Relaxed structures: Fm-3m Co2MnSi(110) on Fm-3m Ir(110)

1 cell of Co2MnSi(110) on 2 of Ir(110), with [1-10] along [001]; the film is strained by −2.7% and −2.7% in the plane and +3.0% along its normal. The learned potential PET-MAD placed the film on the substrate, for up to three pairs of terminations. DFT then relaxed up to 6 Å on each side of the interface, with the rest of the substrate held and the rest of the film rigid, and the same atoms of each slab alone.

The strained slab of Fm-3m Co2MnSi(110) alone (12 Co, 6 Mn and 6 Si atoms), relaxed in r2SCAN+rVV10:
24
Lattice="0 3.8326 0 -5.4201 0 0 0 0 24" pbc="T T F"
Mn -4.069 0.001 6.918
Co -2.643 1.917 7.031
Co -0.075 1.917 7.031
Si -1.359 0.001 7.095
Co -5.399 0.001 9.02
Co -2.74 0.001 9.02
Si -4.069 1.917 8.979
Mn -1.359 1.917 9.032
Mn -4.069 0.001 11.021
Si -1.359 0.001 11.008
Co -2.707 1.917 11.018
Co -0.012 1.917 11.018
Co -2.714 0.001 13.015
Co -0.004 0.001 13.015
Si -4.069 1.917 13.015
Mn -1.359 1.917 13.015
Mn -4.069 0.001 15.045
Si -1.359 0.001 15.045
Co -2.714 1.917 15.045
Co -0.004 1.917 15.045
Co -2.714 0.001 17.075
Co -0.004 0.001 17.075
Si -4.069 1.917 17.075
Mn -1.359 1.917 17.075
